Relaxed structures from a DFT study of these cases:
- a single Cu adatom on bare AlN(10-10)
- a 2-atom Cu cluster on bare AlN(10-10)
- a 3-atom Cu cluster on bare AlN(10-10)
- a 4-atom Cu cluster on bare AlN(10-10)
- a 5-atom Cu cluster on bare AlN(10-10)
- a 6-atom Cu cluster on bare AlN(10-10)

They can include metastable forms and reference structures, such as a clean host or a free molecule. Learned potentials proposed many of the starting structures, and made any amorphous part.

A slab (Al48Cu5N48, net moment 1 μB), relaxed in r2SCAN+rVV10 with the first 48 atoms held:
101
Lattice="10.556 0 0 -4.6852 8.7729 0 0 0 27.4" pbc="T T F"
N 8.3 0.931 2
N 0.482 2.393 2
N 3.22 3.856 2
N 5.958 5.318 2
N -1.861 6.78 2
N 0.877 8.242 2
Al 1.306 0.851 2.201
Al 4.044 2.313 2.201
Al 6.782 3.775 2.201
Al -1.037 5.237 2.201
Al 1.701 6.699 2.201
Al 4.439 8.161 2.201
Al 6.656 0.716 2.763
N 3.024 0.928 2.84
Al -1.162 2.178 2.763
N 5.762 2.39 2.84
Al 1.576 3.64 2.763
N -2.057 3.853 2.84
Al 4.313 5.102 2.763
N 0.681 5.315 2.84
Al -3.505 6.564 2.763
N 3.419 6.777 2.84
Al -0.767 8.026 2.763
N -4.399 8.239 2.84
N 6.92 0.221 4.64
N -0.898 1.683 4.64
N 1.84 3.146 4.64
N 4.577 4.608 4.64
N -3.241 6.07 4.64
N -0.503 7.532 4.64
Al -0.01 0.019 4.68
Al 2.728 1.482 4.68
Al 5.466 2.944 4.68
Al -2.352 4.406 4.68
Al 0.386 5.868 4.68
Al 3.124 7.33 4.68
Al 5.277 0.003 5.512
N 1.644 0.218 5.535
Al 8.015 1.465 5.512
N 4.381 1.681 5.535
Al 0.197 2.927 5.512
N 7.119 3.143 5.535
Al 2.935 4.389 5.512
N -0.699 4.605 5.535
Al 5.672 5.852 5.512
N 2.039 6.067 5.535
Al -2.146 7.314 5.512
N 4.776 7.529 5.535
Al 1.37 0.737 7.347
N 8.297 0.953 7.322
Al 4.103 2.202 7.344
N 0.477 2.42 7.337
Al 6.841 3.67 7.339
N 3.209 3.875 7.315
Al -0.977 5.119 7.349
N 5.947 5.338 7.311
Al 1.756 6.581 7.335
N -1.88 6.794 7.332
Al 4.504 8.048 7.333
N 0.862 8.259 7.325
Al 6.641 0.752 8.167
N 3.011 0.957 8.223
Al -1.177 2.213 8.19
N 5.761 2.413 8.21
Al 1.583 3.674 8.217
N 8.478 3.872 8.236
Al 4.301 5.131 8.189
N 0.672 5.336 8.222
Al 7.016 6.582 8.21
N 3.405 6.8 8.191
Al -0.795 8.06 8.185
N 6.139 8.261 8.216
N 6.936 0.194 9.994
N -0.877 1.662 10.031
Al 5.462 2.916 10.048
N 4.59 4.594 9.957
N 7.3 6.039 10.035
Al 3.14 7.293 9.999
N -0.495 7.498 10.028
Al 2.75 1.451 10.108
N 1.878 3.139 10.061
Al -2.33 4.384 10.096
Al 0.38 5.816 10.068
Al -4.644 8.768 10.06
Al 5.223 0.107 10.663
Al 7.991 1.499 10.735
Al 0.161 3.037 10.688
Al -2.218 7.406 10.676
N 4.41 1.657 10.846
N 2.046 6.046 10.804
N 4.788 7.515 10.804
N 1.66 0.191 10.862
N 7.145 3.077 10.908
Al 2.981 4.432 10.88
N -0.689 4.576 10.87
Al 5.627 5.846 10.939
Cu 6.363 4.053 12.379
Cu 4.327 7.645 12.631
Cu 2.413 6.112 12.67
Cu 4.571 5.266 13.2
Cu 3.416 6.888 14.598

A slab (Al48Cu5N48, net moment 1 μB), relaxed in r2SCAN+rVV10 with the first 48 atoms held:
101
Lattice="10.556 0 0 -4.6852 8.7729 0 0 0 27.4" pbc="T T F"
N 8.3 0.931 2
N 0.482 2.393 2
N 3.22 3.856 2
N 5.958 5.318 2
N -1.861 6.78 2
N 0.877 8.242 2
Al 1.306 0.851 2.201
Al 4.044 2.313 2.201
Al 6.782 3.775 2.201
Al -1.037 5.237 2.201
Al 1.701 6.699 2.201
Al 4.439 8.161 2.201
Al 6.656 0.716 2.763
N 3.024 0.928 2.84
Al -1.162 2.178 2.763
N 5.762 2.39 2.84
Al 1.576 3.64 2.763
N -2.057 3.853 2.84
Al 4.313 5.102 2.763
N 0.681 5.315 2.84
Al -3.505 6.564 2.763
N 3.419 6.777 2.84
Al -0.767 8.026 2.763
N -4.399 8.239 2.84
N 6.92 0.221 4.64
N -0.898 1.683 4.64
N 1.84 3.146 4.64
N 4.577 4.608 4.64
N -3.241 6.07 4.64
N -0.503 7.532 4.64
Al -0.01 0.019 4.68
Al 2.728 1.482 4.68
Al 5.466 2.944 4.68
Al -2.352 4.406 4.68
Al 0.386 5.868 4.68
Al 3.124 7.33 4.68
Al 5.277 0.003 5.512
N 1.644 0.218 5.535
Al 8.015 1.465 5.512
N 4.381 1.681 5.535
Al 0.197 2.927 5.512
N 7.119 3.143 5.535
Al 2.935 4.389 5.512
N -0.699 4.605 5.535
Al 5.672 5.852 5.512
N 2.039 6.067 5.535
Al -2.146 7.314 5.512
N 4.776 7.529 5.535
Al 1.357 0.73 7.349
N 8.284 0.948 7.316
Al 4.106 2.195 7.342
N 0.45 2.402 7.33
Al 6.853 3.666 7.349
N 3.21 3.874 7.323
Al -0.98 5.126 7.341
N 5.967 5.349 7.33
Al 1.757 6.595 7.333
N -1.865 6.802 7.316
Al 4.499 8.052 7.341
N 0.866 8.263 7.306
Al 6.626 0.76 8.188
N 2.999 0.964 8.206
Al 9.348 2.193 8.216
N 5.746 2.431 8.206
Al 1.555 3.65 8.164
N -2.057 3.885 8.244
Al 4.316 5.124 8.164
N 0.679 5.324 8.218
Al -3.492 6.61 8.216
N 3.412 6.784 8.217
Al -0.787 8.076 8.188
N 6.13 8.258 8.244
N 6.915 0.201 9.957
N 1.838 3.114 10.009
N 4.604 4.591 10.01
Al 0.385 5.86 10.019
Al 3.13 7.326 10.019
N -0.483 7.525 9.957
Al 0.031 0.002 10.104
Al 2.751 1.418 10.08
N 9.63 1.648 10.05
Al 5.506 2.889 10.08
Al 8.196 4.362 10.104
N -3.196 6.073 10.051
Al 2.91 4.435 10.642
Al 0.14 2.978 10.678
Al 5.662 5.927 10.678
Al 5.235 0.082 10.817
N 4.383 1.677 10.84
N 1.654 0.208 10.874
Al 7.915 1.505 10.915
N 7.122 3.128 10.874
N -0.665 4.57 10.919
N 2.071 6.006 10.864
Al -2.124 7.419 10.916
N 4.787 7.481 10.918
Cu -0.881 5.837 12.378
Cu 1.531 7.017 12.398
Cu 3.854 8.366 12.378
Cu 6.482 0.472 13.06
Cu -0.467 8.035 13.06

A slab (Al48Cu5N48, net moment 1 μB), relaxed in r2SCAN+rVV10 with the first 48 atoms held:
101
Lattice="10.556 0 0 -4.6852 8.7729 0 0 0 27.4" pbc="T T F"
N 8.3 0.931 2
N 0.482 2.393 2
N 3.22 3.856 2
N 5.958 5.318 2
N -1.861 6.78 2
N 0.877 8.242 2
Al 1.306 0.851 2.201
Al 4.044 2.313 2.201
Al 6.782 3.775 2.201
Al -1.037 5.237 2.201
Al 1.701 6.699 2.201
Al 4.439 8.161 2.201
Al 6.656 0.716 2.763
N 3.024 0.928 2.84
Al -1.162 2.178 2.763
N 5.762 2.39 2.84
Al 1.576 3.64 2.763
N -2.057 3.853 2.84
Al 4.313 5.102 2.763
N 0.681 5.315 2.84
Al -3.505 6.564 2.763
N 3.419 6.777 2.84
Al -0.767 8.026 2.763
N -4.399 8.239 2.84
N 6.92 0.221 4.64
N -0.898 1.683 4.64
N 1.84 3.146 4.64
N 4.577 4.608 4.64
N -3.241 6.07 4.64
N -0.503 7.532 4.64
Al -0.01 0.019 4.68
Al 2.728 1.482 4.68
Al 5.466 2.944 4.68
Al -2.352 4.406 4.68
Al 0.386 5.868 4.68
Al 3.124 7.33 4.68
Al 5.277 0.003 5.512
N 1.644 0.218 5.535
Al 8.015 1.465 5.512
N 4.381 1.681 5.535
Al 0.197 2.927 5.512
N 7.119 3.143 5.535
Al 2.935 4.389 5.512
N -0.699 4.605 5.535
Al 5.672 5.852 5.512
N 2.039 6.067 5.535
Al -2.146 7.314 5.512
N 4.776 7.529 5.535
Al 1.367 0.738 7.344
N 8.293 0.949 7.316
Al 4.107 2.2 7.346
N 0.465 2.417 7.334
Al 6.845 3.668 7.34
N 3.208 3.874 7.318
N 5.952 5.339 7.308
Al 1.753 6.587 7.333
N -1.874 6.796 7.333
Al 4.503 8.053 7.332
N 0.865 8.265 7.326
Al -0.979 5.117 7.355
Al 6.649 0.76 8.185
N 3.011 0.955 8.222
Al 9.359 2.205 8.206
N 5.76 2.419 8.212
Al 1.566 3.671 8.192
N 8.476 3.875 8.239
Al 4.31 5.134 8.174
N 0.674 5.342 8.236
Al 7.021 6.584 8.207
N 3.402 6.797 8.191
Al -0.787 8.061 8.185
N 6.141 8.261 8.21
N 6.926 0.206 9.993
N 9.654 1.665 10.022
N 1.857 3.129 10.042
N 4.608 4.594 9.954
N 7.31 6.039 10.026
Al 3.137 7.317 9.989
N -0.486 7.508 10.042
Al 0.028 0.013 10.05
Al 2.745 1.446 10.099
Al 5.491 2.909 10.056
Al 8.22 4.365 10.107
Al 0.376 5.82 10.09
Al 5.223 0.134 10.664
Al 0.132 3.025 10.675
Al 2.961 4.437 10.718
Al -2.22 7.409 10.67
N 2.069 6.028 10.84
N 4.786 7.518 10.796
N 1.653 0.193 10.856
Al 8.011 1.444 10.945
N 4.394 1.681 10.852
N 7.141 3.079 10.94
N -0.689 4.577 10.881
Al 5.636 5.872 10.918
Cu 6.36 4.117 12.385
Cu 4.139 8.204 12.478
Cu 2.622 6.293 12.619
Cu 4.874 5.71 13.29
Cu 3.479 7.258 14.516

A slab (Al48Cu5N48, net moment 1 μB), relaxed in PBEsol with the first 48 atoms held:
101
Lattice="10.556 0 0 -4.6852 8.7729 0 0 0 27.4" pbc="T T F"
N 8.3 0.931 2
N 0.482 2.393 2
N 3.22 3.856 2
N 5.958 5.318 2
N -1.861 6.78 2
N 0.877 8.242 2
Al 1.306 0.851 2.201
Al 4.044 2.313 2.201
Al 6.782 3.775 2.201
Al -1.037 5.237 2.201
Al 1.701 6.699 2.201
Al 4.439 8.161 2.201
Al 6.656 0.716 2.763
N 3.024 0.928 2.84
Al -1.162 2.178 2.763
N 5.762 2.39 2.84
Al 1.576 3.64 2.763
N -2.057 3.853 2.84
Al 4.313 5.102 2.763
N 0.681 5.315 2.84
Al -3.505 6.564 2.763
N 3.419 6.777 2.84
Al -0.767 8.026 2.763
N -4.399 8.239 2.84
N 6.92 0.221 4.64
N -0.898 1.683 4.64
N 1.84 3.146 4.64
N 4.577 4.608 4.64
N -3.241 6.07 4.64
N -0.503 7.532 4.64
Al -0.01 0.019 4.68
Al 2.728 1.482 4.68
Al 5.466 2.944 4.68
Al -2.352 4.406 4.68
Al 0.386 5.868 4.68
Al 3.124 7.33 4.68
Al 5.277 0.003 5.512
N 1.644 0.218 5.535
Al 8.015 1.465 5.512
N 4.381 1.681 5.535
Al 0.197 2.927 5.512
N 7.119 3.143 5.535
Al 2.935 4.389 5.512
N -0.699 4.605 5.535
Al 5.672 5.852 5.512
N 2.039 6.067 5.535
Al -2.146 7.314 5.512
N 4.776 7.529 5.535
N 8.283 0.948 7.32
Al 4.107 2.194 7.347
N 0.447 2.402 7.334
N 3.209 3.875 7.327
Al -0.978 5.125 7.348
N 5.97 5.351 7.334
Al 1.758 6.593 7.341
N -1.865 6.803 7.32
Al 4.5 8.05 7.348
N 0.866 8.263 7.31
Al 1.356 0.728 7.356
Al 6.856 3.665 7.356
Al 6.626 0.758 8.198
N 2.998 0.964 8.217
Al 9.348 2.19 8.23
N 5.746 2.432 8.217
Al 1.555 3.648 8.175
Al 4.318 5.123 8.175
N 0.679 5.325 8.233
Al -3.489 6.609 8.231
N 3.412 6.784 8.233
Al -0.786 8.075 8.198
N -2.057 3.887 8.26
N 6.128 8.258 8.26
N 6.913 0.203 9.971
N 1.838 3.108 10.018
N 4.61 4.588 10.018
Al 0.387 5.858 10.042
Al 3.131 7.324 10.043
N -0.483 7.528 9.971
Al 2.752 1.412 10.092
N 9.622 1.644 10.066
Al 5.511 2.885 10.092
Al 8.2 4.362 10.124
N -3.188 6.078 10.066
Al -4.656 8.771 10.124
Al 0.141 2.969 10.696
Al 2.916 4.425 10.657
Al 5.668 5.921 10.696
Al 5.235 0.082 10.841
N 1.649 0.216 10.909
Al 7.909 1.504 10.945
N 4.379 1.686 10.871
N 7.118 3.137 10.909
N 2.075 5.999 10.896
Al -2.119 7.423 10.945
N -0.663 4.565 10.955
N 4.789 7.477 10.955
Cu -0.865 5.844 12.38
Cu 1.531 7.017 12.401
Cu 3.839 8.356 12.381
Cu 6.476 0.47 13.069
Cu -0.463 8.04 13.069

A slab (Al48Cu5N48, net moment 1 μB), relaxed in rev-vdW-DF2 with the first 48 atoms held:
101
Lattice="10.556 0 0 -4.6852 8.7729 0 0 0 27.4" pbc="T T F"
N 8.3 0.931 2
N 0.482 2.393 2
N 3.22 3.856 2
N 5.958 5.318 2
N -1.861 6.78 2
N 0.877 8.242 2
Al 1.306 0.851 2.201
Al 4.044 2.313 2.201
Al 6.782 3.775 2.201
Al -1.037 5.237 2.201
Al 1.701 6.699 2.201
Al 4.439 8.161 2.201
Al 6.656 0.716 2.763
N 3.024 0.928 2.84
Al -1.162 2.178 2.763
N 5.762 2.39 2.84
Al 1.576 3.64 2.763
N -2.057 3.853 2.84
Al 4.313 5.102 2.763
N 0.681 5.315 2.84
Al -3.505 6.564 2.763
N 3.419 6.777 2.84
Al -0.767 8.026 2.763
N -4.399 8.239 2.84
N 6.92 0.221 4.64
N -0.898 1.683 4.64
N 1.84 3.146 4.64
N 4.577 4.608 4.64
N -3.241 6.07 4.64
N -0.503 7.532 4.64
Al -0.01 0.019 4.68
Al 2.728 1.482 4.68
Al 5.466 2.944 4.68
Al -2.352 4.406 4.68
Al 0.386 5.868 4.68
Al 3.124 7.33 4.68
Al 5.277 0.003 5.512
N 1.644 0.218 5.535
Al 8.015 1.465 5.512
N 4.381 1.681 5.535
Al 0.197 2.927 5.512
N 7.119 3.143 5.535
Al 2.935 4.389 5.512
N -0.699 4.605 5.535
Al 5.672 5.852 5.512
N 2.039 6.067 5.535
Al -2.146 7.314 5.512
N 4.776 7.529 5.535
N 8.282 0.948 7.328
N 0.45 2.403 7.339
N 3.209 3.875 7.332
N 5.967 5.35 7.339
Al 1.758 6.593 7.347
N -1.865 6.804 7.328
N 0.866 8.264 7.319
Al 1.358 0.728 7.361
Al 4.108 2.193 7.354
Al 6.854 3.663 7.361
Al -0.978 5.125 7.354
Al 4.5 8.05 7.354
Al 6.628 0.755 8.216
N 3 0.962 8.231
Al 9.35 2.19 8.239
N 5.747 2.429 8.231
Al 1.556 3.649 8.188
Al 4.316 5.123 8.188
N 0.679 5.326 8.246
Al -3.491 6.607 8.239
N 3.411 6.786 8.246
Al -0.784 8.072 8.216
N -2.057 3.886 8.267
N 6.129 8.257 8.267
N 6.913 0.202 10
N 1.838 3.111 10.037
N 4.607 4.59 10.037
N -0.483 7.527 10
Al 2.751 1.415 10.11
N 9.625 1.644 10.079
Al 5.508 2.888 10.11
Al 8.201 4.361 10.134
Al 0.387 5.856 10.061
N -3.19 6.076 10.079
Al 3.133 7.322 10.061
Al -4.656 8.77 10.134
Al 0.145 2.963 10.731
Al 2.917 4.422 10.698
Al 5.671 5.915 10.731
Al 5.236 0.081 10.878
N 1.648 0.214 10.923
N 4.379 1.685 10.889
N 7.12 3.137 10.923
N 2.073 6.002 10.919
Al 7.916 1.506 10.968
N -0.663 4.564 10.967
Al -2.124 7.419 10.968
N 4.79 7.477 10.967
Cu -0.912 5.816 12.451
Cu 1.537 7.006 12.469
Cu 3.889 8.38 12.452
Cu 6.491 0.489 13.143
Cu -0.487 8.038 13.143

A slab (Al48Cu5N48, net moment 1 μB), relaxed in PBEsol with the first 48 atoms held:
101
Lattice="10.556 0 0 -4.6852 8.7729 0 0 0 27.4" pbc="T T F"
N 8.3 0.931 2
N 0.482 2.393 2
N 3.22 3.856 2
N 5.958 5.318 2
N -1.861 6.78 2
N 0.877 8.242 2
Al 1.306 0.851 2.201
Al 4.044 2.313 2.201
Al 6.782 3.775 2.201
Al -1.037 5.237 2.201
Al 1.701 6.699 2.201
Al 4.439 8.161 2.201
Al 6.656 0.716 2.763
N 3.024 0.928 2.84
Al -1.162 2.178 2.763
N 5.762 2.39 2.84
Al 1.576 3.64 2.763
N -2.057 3.853 2.84
Al 4.313 5.102 2.763
N 0.681 5.315 2.84
Al -3.505 6.564 2.763
N 3.419 6.777 2.84
Al -0.767 8.026 2.763
N -4.399 8.239 2.84
N 6.92 0.221 4.64
N -0.898 1.683 4.64
N 1.84 3.146 4.64
N 4.577 4.608 4.64
N -3.241 6.07 4.64
N -0.503 7.532 4.64
Al -0.01 0.019 4.68
Al 2.728 1.482 4.68
Al 5.466 2.944 4.68
Al -2.352 4.406 4.68
Al 0.386 5.868 4.68
Al 3.124 7.33 4.68
Al 5.277 0.003 5.512
N 1.644 0.218 5.535
Al 8.015 1.465 5.512
N 4.381 1.681 5.535
Al 0.197 2.927 5.512
N 7.119 3.143 5.535
Al 2.935 4.389 5.512
N -0.699 4.605 5.535
Al 5.672 5.852 5.512
N 2.039 6.067 5.535
Al -2.146 7.314 5.512
N 4.776 7.529 5.535
Al 1.367 0.738 7.35
N 8.293 0.951 7.32
N 0.465 2.418 7.34
Al 6.845 3.667 7.345
N 3.208 3.874 7.322
N 5.952 5.34 7.312
Al 1.753 6.585 7.339
N -1.875 6.796 7.338
Al 4.504 8.052 7.338
N 0.865 8.266 7.329
Al 4.108 2.199 7.352
Al -0.979 5.115 7.362
Al 6.65 0.759 8.195
N 3.01 0.958 8.236
Al 9.359 2.205 8.219
N 5.76 2.42 8.225
Al 1.568 3.669 8.207
Al 4.31 5.132 8.184
N 0.673 5.343 8.249
Al 7.022 6.582 8.219
N 3.402 6.797 8.203
Al -0.786 8.06 8.198
N 6.142 8.262 8.223
N 8.473 3.876 8.255
N 6.927 0.207 10.003
N 9.653 1.664 10.037
N 4.612 4.593 9.964
N 7.307 6.035 10.042
Al 3.136 7.314 10.006
Al 0.033 0.014 10.065
Al 2.747 1.444 10.114
Al 5.496 2.904 10.074
N 1.861 3.13 10.059
Al 8.22 4.358 10.128
Al 0.374 5.815 10.104
N -0.485 7.506 10.056
Al 5.224 0.136 10.684
Al 0.132 3.027 10.692
Al 2.97 4.435 10.749
Al -2.221 7.41 10.684
N 4.788 7.523 10.821
N 1.652 0.199 10.89
N 4.39 1.688 10.887
N -0.693 4.582 10.917
Al 5.635 5.87 10.938
N 2.063 6.029 10.867
Al 8.015 1.429 10.975
N 7.143 3.072 10.979
Cu 6.346 4.106 12.39
Cu 4.135 8.193 12.489
Cu 2.619 6.296 12.63
Cu 4.859 5.696 13.297
Cu 3.485 7.254 14.527

A slab (Al48Cu5N48, net moment 1 μB), relaxed in rev-vdW-DF2 with the first 48 atoms held:
101
Lattice="10.556 0 0 -4.6852 8.7729 0 0 0 27.4" pbc="T T F"
N 8.3 0.931 2
N 0.482 2.393 2
N 3.22 3.856 2
N 5.958 5.318 2
N -1.861 6.78 2
N 0.877 8.242 2
Al 1.306 0.851 2.201
Al 4.044 2.313 2.201
Al 6.782 3.775 2.201
Al -1.037 5.237 2.201
Al 1.701 6.699 2.201
Al 4.439 8.161 2.201
Al 6.656 0.716 2.763
N 3.024 0.928 2.84
Al -1.162 2.178 2.763
N 5.762 2.39 2.84
Al 1.576 3.64 2.763
N -2.057 3.853 2.84
Al 4.313 5.102 2.763
N 0.681 5.315 2.84
Al -3.505 6.564 2.763
N 3.419 6.777 2.84
Al -0.767 8.026 2.763
N -4.399 8.239 2.84
N 6.92 0.221 4.64
N -0.898 1.683 4.64
N 1.84 3.146 4.64
N 4.577 4.608 4.64
N -3.241 6.07 4.64
N -0.503 7.532 4.64
Al -0.01 0.019 4.68
Al 2.728 1.482 4.68
Al 5.466 2.944 4.68
Al -2.352 4.406 4.68
Al 0.386 5.868 4.68
Al 3.124 7.33 4.68
Al 5.277 0.003 5.512
N 1.644 0.218 5.535
Al 8.015 1.465 5.512
N 4.381 1.681 5.535
Al 0.197 2.927 5.512
N 7.119 3.143 5.535
Al 2.935 4.389 5.512
N -0.699 4.605 5.535
Al 5.672 5.852 5.512
N 2.039 6.067 5.535
Al -2.146 7.314 5.512
N 4.776 7.529 5.535
N 8.293 0.95 7.326
N 0.464 2.418 7.344
N 3.208 3.876 7.33
N 5.952 5.339 7.32
Al 1.754 6.585 7.345
N -1.876 6.798 7.345
Al 4.505 8.05 7.344
N 0.865 8.266 7.335
Al 1.367 0.737 7.356
Al 4.107 2.198 7.357
Al 6.846 3.666 7.351
Al -0.979 5.117 7.366
Al 6.649 0.758 8.208
N 3.009 0.958 8.249
Al 9.361 2.204 8.229
N 5.759 2.421 8.237
Al 1.566 3.669 8.215
Al 4.311 5.131 8.201
Al 7.022 6.581 8.233
N 3.402 6.797 8.216
Al -0.786 8.06 8.21
N 6.142 8.262 8.237
N 8.476 3.878 8.264
N 0.673 5.344 8.261
N 6.927 0.204 10.022
N 4.612 4.593 9.992
Al 3.14 7.313 10.024
Al 0.029 0.008 10.085
Al 2.746 1.443 10.133
N 9.656 1.662 10.052
Al 5.496 2.906 10.09
N 1.858 3.127 10.072
Al 8.222 4.36 10.14
Al 0.377 5.818 10.123
N 7.307 6.035 10.064
N -0.485 7.507 10.073
Al 5.226 0.131 10.718
Al 0.134 3.02 10.728
Al -2.217 7.404 10.724
Al 2.964 4.431 10.771
N 1.651 0.196 10.909
N 4.392 1.687 10.904
N -0.69 4.58 10.932
N 2.069 6.029 10.888
N 4.784 7.52 10.855
Al 8.016 1.433 10.993
N 7.144 3.075 10.987
Al 5.636 5.868 10.975
Cu 6.382 4.108 12.455
Cu 4.132 8.223 12.55
Cu 2.594 6.285 12.692
Cu 4.88 5.704 13.369
Cu 3.455 7.272 14.615

A slab (Al48Cu6N48), relaxed in r2SCAN+rVV10 with the first 48 atoms held:
102
Lattice="10.556 0 0 -4.6852 8.7729 0 0 0 27.4" pbc="T T F"
N 8.3 0.931 2
N 0.482 2.393 2
N 3.22 3.856 2
N 5.958 5.318 2
N -1.861 6.78 2
N 0.877 8.242 2
Al 1.306 0.851 2.201
Al 4.044 2.313 2.201
Al 6.782 3.775 2.201
Al -1.037 5.237 2.201
Al 1.701 6.699 2.201
Al 4.439 8.161 2.201
Al 6.656 0.716 2.763
N 3.024 0.928 2.84
Al -1.162 2.178 2.763
N 5.762 2.39 2.84
Al 1.576 3.64 2.763
N -2.057 3.853 2.84
Al 4.313 5.102 2.763
N 0.681 5.315 2.84
Al -3.505 6.564 2.763
N 3.419 6.777 2.84
Al -0.767 8.026 2.763
N -4.399 8.239 2.84
N 6.92 0.221 4.64
N -0.898 1.683 4.64
N 1.84 3.146 4.64
N 4.577 4.608 4.64
N -3.241 6.07 4.64
N -0.503 7.532 4.64
Al -0.01 0.019 4.68
Al 2.728 1.482 4.68
Al 5.466 2.944 4.68
Al -2.352 4.406 4.68
Al 0.386 5.868 4.68
Al 3.124 7.33 4.68
Al 5.277 0.003 5.512
N 1.644 0.218 5.535
Al 8.015 1.465 5.512
N 4.381 1.681 5.535
Al 0.197 2.927 5.512
N 7.119 3.143 5.535
Al 2.935 4.389 5.512
N -0.699 4.605 5.535
Al 5.672 5.852 5.512
N 2.039 6.067 5.535
Al -2.146 7.314 5.512
N 4.776 7.529 5.535
Al 1.355 0.728 7.346
N 8.284 0.946 7.317
Al 4.105 2.197 7.337
N 0.449 2.401 7.33
Al 6.856 3.666 7.346
N 3.208 3.877 7.324
Al -0.982 5.124 7.342
N 5.969 5.35 7.331
Al 1.756 6.597 7.334
N -1.864 6.801 7.318
Al 4.503 8.053 7.343
N 0.865 8.264 7.307
Al 6.63 0.754 8.193
N 3.003 0.961 8.2
Al 9.346 2.188 8.226
N 5.746 2.426 8.2
Al 1.548 3.657 8.16
N -2.059 3.881 8.244
Al 4.315 5.134 8.16
N 0.676 5.329 8.217
Al -3.487 6.609 8.226
N 3.41 6.79 8.217
Al -0.785 8.069 8.193
N 6.134 8.257 8.244
N 6.904 0.204 9.967
Al 2.715 1.415 10.043
Al 5.529 2.918 10.043
N 1.833 3.114 10
N 4.607 4.596 10.001
Al 0.377 5.859 10.026
Al 3.135 7.332 10.026
N -0.48 7.536 9.967
N 9.628 1.637 10.056
Al 8.201 4.355 10.113
N -3.186 6.069 10.056
Al -4.651 8.766 10.113
Al 2.909 4.437 10.627
Al 0.135 2.971 10.677
Al 5.67 5.927 10.678
Al 5.25 0.053 10.838
N 4.359 1.722 10.8
N 1.665 0.2 10.879
N 7.123 3.115 10.88
N -0.66 4.559 10.911
N 2.07 6.007 10.852
N 4.793 7.472 10.911
Al 7.918 1.483 10.963
Al -2.107 7.404 10.963
Cu -0.877 5.825 12.398
Cu 1.565 6.952 12.429
Cu 3.86 8.355 12.399
Cu 4.501 1.455 12.689
Cu 6.517 0.405 13.209
Cu -0.433 7.968 13.21

A slab (Al48Cu6N48), relaxed in r2SCAN+rVV10 with the first 48 atoms held:
102
Lattice="10.556 0 0 -4.6852 8.7729 0 0 0 27.4" pbc="T T F"
N 8.3 0.931 2
N 0.482 2.393 2
N 3.22 3.856 2
N 5.958 5.318 2
N -1.861 6.78 2
N 0.877 8.242 2
Al 1.306 0.851 2.201
Al 4.044 2.313 2.201
Al 6.782 3.775 2.201
Al -1.037 5.237 2.201
Al 1.701 6.699 2.201
Al 4.439 8.161 2.201
Al 6.656 0.716 2.763
N 3.024 0.928 2.84
Al -1.162 2.178 2.763
N 5.762 2.39 2.84
Al 1.576 3.64 2.763
N -2.057 3.853 2.84
Al 4.313 5.102 2.763
N 0.681 5.315 2.84
Al -3.505 6.564 2.763
N 3.419 6.777 2.84
Al -0.767 8.026 2.763
N -4.399 8.239 2.84
N 6.92 0.221 4.64
N -0.898 1.683 4.64
N 1.84 3.146 4.64
N 4.577 4.608 4.64
N -3.241 6.07 4.64
N -0.503 7.532 4.64
Al -0.01 0.019 4.68
Al 2.728 1.482 4.68
Al 5.466 2.944 4.68
Al -2.352 4.406 4.68
Al 0.386 5.868 4.68
Al 3.124 7.33 4.68
Al 5.277 0.003 5.512
N 1.644 0.218 5.535
Al 8.015 1.465 5.512
N 4.381 1.681 5.535
Al 0.197 2.927 5.512
N 7.119 3.143 5.535
Al 2.935 4.389 5.512
N -0.699 4.605 5.535
Al 5.672 5.852 5.512
N 2.039 6.067 5.535
Al -2.146 7.314 5.512
N 4.776 7.529 5.535
Al 1.363 0.744 7.341
N 8.3 0.958 7.329
Al 4.101 2.206 7.341
N 0.475 2.415 7.311
Al 6.838 3.658 7.348
N 3.206 3.873 7.311
Al -0.98 5.119 7.337
N 5.936 5.333 7.329
Al 1.768 6.586 7.337
N -1.877 6.796 7.324
Al 4.505 8.049 7.348
N 0.873 8.264 7.324
Al 6.649 0.753 8.182
N 3.016 0.943 8.224
Al -1.155 2.22 8.208
N 5.74 2.408 8.233
Al 1.557 3.675 8.196
N -2.07 3.879 8.218
Al 4.274 5.119 8.208
N 0.665 5.346 8.198
Al 7.024 6.591 8.182
N 3.404 6.802 8.219
Al -0.782 8.054 8.166
N -4.401 8.267 8.233
N 6.949 0.201 10.025
Al 2.728 1.482 10.043
N -0.867 1.678 10.023
N 1.841 3.144 9.956
N 4.565 4.579 10.023
Al 0.413 5.818 10.023
N 7.316 6.034 10.025
N -0.487 7.502 10.002
Al 5.491 2.931 10.094
Al 8.207 4.351 10.07
Al 3.167 7.297 10.07
Al 5.858 8.764 10.093
Al 5.25 0.065 10.676
Al 7.987 1.579 10.682
Al 5.593 5.938 10.682
Al -2.182 7.37 10.676
N -0.701 4.597 10.832
N 2.046 6.064 10.832
N 1.677 0.166 10.899
N 4.406 1.625 10.899
Al 0.223 2.958 10.948
N 7.131 3.114 10.867
Al 2.895 4.385 10.947
N 4.794 7.503 10.866
Cu 1.313 1.371 12.408
Cu 3.605 2.597 12.409
Cu -0.406 4.704 12.721
Cu 1.795 5.875 12.723
Cu 1.628 3.537 13.221
Cu 0.738 5.204 14.669
